Relaxed structures from a DFT study of BHCl2 adsorbed on Ni(111)

They can include metastable forms and reference structures, such as a clean host or a free molecule. Learned potentials proposed many of the starting structures, and made any amorphous part.

A slab (BCl2HNi64, net moment 39.3 μB), relaxed in rev-vdW-DF2 with the first 32 atoms held:
68
Lattice="9.8909 0 0 -4.9455 8.5658 0 0 0 22.5" pbc="T T F"
Ni 0 0 6
Ni 2.473 0 6
Ni 4.946 0 6
Ni 7.418 0 6
Ni -1.236 2.141 6
Ni 1.236 2.141 6
Ni 3.709 2.141 6
Ni 6.182 2.141 6
Ni -2.473 4.283 6
Ni 0 4.283 6
Ni 2.473 4.283 6
Ni 4.946 4.283 6
Ni -3.709 6.424 6
Ni -1.236 6.424 6
Ni 1.236 6.424 6
Ni 3.709 6.424 6
Ni 0 1.428 8.019
Ni 2.473 1.428 8.019
Ni 4.946 1.428 8.019
Ni 7.418 1.428 8.019
Ni -1.236 3.569 8.019
Ni 1.236 3.569 8.019
Ni 3.709 3.569 8.019
Ni 6.182 3.569 8.019
Ni -2.473 5.71 8.019
Ni 0 5.71 8.019
Ni 2.473 5.71 8.019
Ni 4.946 5.71 8.019
Ni -3.709 7.852 8.019
Ni -1.236 7.852 8.019
Ni 1.236 7.852 8.019
Ni 3.709 7.852 8.019
Ni 1.238 0.709 10.02
Ni 3.717 0.708 10.019
Ni 6.196 0.703 10.035
Ni 8.649 0.702 10.045
Ni 0.007 2.853 10.025
Ni 2.477 2.857 10.019
Ni 4.948 2.851 10.023
Ni 7.424 2.85 10.023
Ni -1.229 4.995 10.025
Ni 1.243 5.009 10.04
Ni 3.712 5.006 10.035
Ni 6.186 4.995 10.022
Ni -2.466 7.136 10.025
Ni 0.018 7.129 10.04
Ni 4.939 7.13 10.045
Ni 2.484 7.139 10.081
Ni 0.038 0.013 12.009
Ni 4.913 0.015 12
Ni 1.244 2.134 12.022
Ni 3.711 2.135 12.017
Ni -1.22 2.155 12.013
Ni 6.181 2.156 12.007
Ni 2.477 4.238 11.999
Ni -2.464 4.279 12.023
Ni -0.006 4.264 12.019
Ni 4.967 4.263 12.007
Ni -3.682 6.418 12.014
Ni -1.249 6.417 12.02
Ni -2.469 8.565 12.022
Ni 7.431 0.027 12.139
Ni 1.207 6.398 12.119
Ni 3.746 6.408 12.138
B 2.339 7.057 13.652
H 1.214 6.402 13.769
Cl 7.115 0.17 14.464
Cl 3.716 6.078 14.462

A slab (BCl2HNi64, net moment 39.2 μB), relaxed in rev-vdW-DF2 with the first 32 atoms held:
68
Lattice="9.8909 0 0 -4.9455 8.5658 0 0 0 22.5" pbc="T T F"
Ni 0 0 6
Ni 2.473 0 6
Ni 4.946 0 6
Ni 7.418 0 6
Ni -1.236 2.141 6
Ni 1.236 2.141 6
Ni 3.709 2.141 6
Ni 6.182 2.141 6
Ni -2.473 4.283 6
Ni 0 4.283 6
Ni 2.473 4.283 6
Ni 4.946 4.283 6
Ni -3.709 6.424 6
Ni -1.236 6.424 6
Ni 1.236 6.424 6
Ni 3.709 6.424 6
Ni 0 1.428 8.019
Ni 2.473 1.428 8.019
Ni 4.946 1.428 8.019
Ni 7.418 1.428 8.019
Ni -1.236 3.569 8.019
Ni 1.236 3.569 8.019
Ni 3.709 3.569 8.019
Ni 6.182 3.569 8.019
Ni -2.473 5.71 8.019
Ni 0 5.71 8.019
Ni 2.473 5.71 8.019
Ni 4.946 5.71 8.019
Ni -3.709 7.852 8.019
Ni -1.236 7.852 8.019
Ni 1.236 7.852 8.019
Ni 3.709 7.852 8.019
Ni 1.24 0.712 10.024
Ni 3.709 0.727 10.044
Ni 6.178 0.712 10.024
Ni 8.655 0.71 10.025
Ni 0.003 2.854 10.019
Ni 7.415 2.854 10.019
Ni -1.236 4.996 10.021
Ni 1.249 4.988 10.035
Ni 6.169 4.988 10.035
Ni -2.472 7.137 10.022
Ni -0.001 7.137 10.022
Ni 2.474 7.131 10.022
Ni 4.944 7.131 10.022
Ni 2.479 2.857 10.057
Ni 4.939 2.857 10.057
Ni 3.709 4.977 10.082
Ni 1.197 2.112 12.004
Ni 6.221 2.112 12.004
Ni 8.655 2.133 12.017
Ni -2.453 4.28 12.005
Ni -0.019 4.28 12.005
Ni -3.702 6.438 12.009
Ni -1.236 6.421 12.02
Ni 1.23 6.438 12.008
Ni 3.709 6.465 12.015
Ni -2.48 8.545 12.02
Ni 0.008 8.545 12.02
Ni 2.476 8.562 12.024
Ni 4.942 8.562 12.024
Ni 3.709 2.098 12.114
Ni 2.45 4.301 12.138
Ni 4.969 4.301 12.137
B 3.708 3.406 13.652
H 3.709 2.106 13.768
Cl 2.171 4.102 14.461
Cl 5.246 4.102 14.461

A slab (BCl2HNi64, net moment 39.1 μB), relaxed in rev-vdW-DF2 with the first 32 atoms held:
68
Lattice="9.8909 0 0 -4.9455 8.5658 0 0 0 22.5" pbc="T T F"
Ni 0 0 6
Ni 2.473 0 6
Ni 4.946 0 6
Ni 7.418 0 6
Ni -1.236 2.141 6
Ni 1.236 2.141 6
Ni 3.709 2.141 6
Ni 6.182 2.141 6
Ni -2.473 4.283 6
Ni 0 4.283 6
Ni 2.473 4.283 6
Ni 4.946 4.283 6
Ni -3.709 6.424 6
Ni -1.236 6.424 6
Ni 1.236 6.424 6
Ni 3.709 6.424 6
Ni 0 1.428 8.019
Ni 2.473 1.428 8.019
Ni 4.946 1.428 8.019
Ni 7.418 1.428 8.019
Ni -1.236 3.569 8.019
Ni 1.236 3.569 8.019
Ni 3.709 3.569 8.019
Ni 6.182 3.569 8.019
Ni -2.473 5.71 8.019
Ni 0 5.71 8.019
Ni 2.473 5.71 8.019
Ni 4.946 5.71 8.019
Ni -3.709 7.852 8.019
Ni -1.236 7.852 8.019
Ni 1.236 7.852 8.019
Ni 3.709 7.852 8.019
Ni 1.238 0.723 10.041
Ni 3.713 0.713 10.027
Ni 6.189 0.714 10.025
Ni 8.662 0.715 10.017
Ni 0.007 2.86 10.041
Ni 4.947 2.854 10.027
Ni 7.425 2.858 10.037
Ni -1.237 4.988 10.049
Ni 1.237 4.994 10.028
Ni 3.713 4.993 10.022
Ni -2.47 7.135 10.024
Ni 0.005 7.133 10.025
Ni 2.479 7.136 10.026
Ni 4.953 7.135 10.025
Ni 2.46 2.846 10.057
Ni 6.201 4.986 10.051
Ni 4.953 0.002 12.026
Ni 7.427 0.009 12.015
Ni 3.721 2.136 12.028
Ni 6.17 2.123 12.016
Ni -1.226 2.15 12.038
Ni 2.508 4.296 12.014
Ni 4.938 4.283 12.019
Ni -3.708 6.431 12.024
Ni 3.718 6.428 12.025
Ni -1.24 6.457 12.011
Ni 1.258 6.451 12.019
Ni 4.94 8.548 12.012
Ni -2.46 8.559 12.017
Ni 1.254 2.11 12.127
Ni 0.037 4.327 12.062
Ni 7.389 4.275 12.125
B -0.595 3.304 13.648
H 0.1 4.452 13.646
Cl 0.518 2.083 14.518
Cl 7.707 3.706 14.531

A slab (BCl2HNi64, net moment 39.2 μB), relaxed in rev-vdW-DF2 with the first 32 atoms held:
68
Lattice="9.8909 0 0 -4.9455 8.5658 0 0 0 22.5" pbc="T T F"
Ni 0 0 6
Ni 2.473 0 6
Ni 4.946 0 6
Ni 7.418 0 6
Ni -1.236 2.141 6
Ni 1.236 2.141 6
Ni 3.709 2.141 6
Ni 6.182 2.141 6
Ni -2.473 4.283 6
Ni 0 4.283 6
Ni 2.473 4.283 6
Ni 4.946 4.283 6
Ni -3.709 6.424 6
Ni -1.236 6.424 6
Ni 1.236 6.424 6
Ni 3.709 6.424 6
Ni 0 1.428 8.019
Ni 2.473 1.428 8.019
Ni 4.946 1.428 8.019
Ni 7.418 1.428 8.019
Ni -1.236 3.569 8.019
Ni 1.236 3.569 8.019
Ni 3.709 3.569 8.019
Ni 6.182 3.569 8.019
Ni -2.473 5.71 8.019
Ni 0 5.71 8.019
Ni 2.473 5.71 8.019
Ni 4.946 5.71 8.019
Ni -3.709 7.852 8.019
Ni -1.236 7.852 8.019
Ni 1.236 7.852 8.019
Ni 3.709 7.852 8.019
Ni 1.242 0.713 10.026
Ni 3.718 0.712 10.018
Ni 6.195 0.709 10.04
Ni 8.658 0.706 10.028
Ni 4.959 2.844 10.042
Ni 0.003 2.853 10.022
Ni 2.479 2.855 10.025
Ni -1.231 4.99 10.027
Ni 3.713 4.992 10.025
Ni 6.188 4.992 10.027
Ni -2.463 7.137 10.025
Ni 0.011 7.135 10.035
Ni 2.471 7.133 10.049
Ni 4.949 7.136 10.025
Ni 7.409 2.84 10.058
Ni 1.242 5.011 10.051
Ni 1.25 2.139 12.024
Ni 3.695 2.138 12.013
Ni -1.199 2.154 12.013
Ni -2.465 4.285 12.026
Ni 0.003 4.269 12.02
Ni 2.485 4.273 12.024
Ni 4.953 4.288 12.017
Ni -3.696 6.42 12.025
Ni -1.251 6.414 12.016
Ni 3.745 6.395 12.013
Ni -4.903 8.561 12.02
Ni -2.454 8.56 12.015
Ni 0.021 8.559 12.032
Ni 6.169 2.161 12.13
Ni 1.221 6.398 12.121
Ni 2.537 8.563 12.061
B 1.337 8.518 13.646
H 2.68 8.536 13.646
Cl 5.796 1.552 14.491
Cl 0.872 6.964 14.552
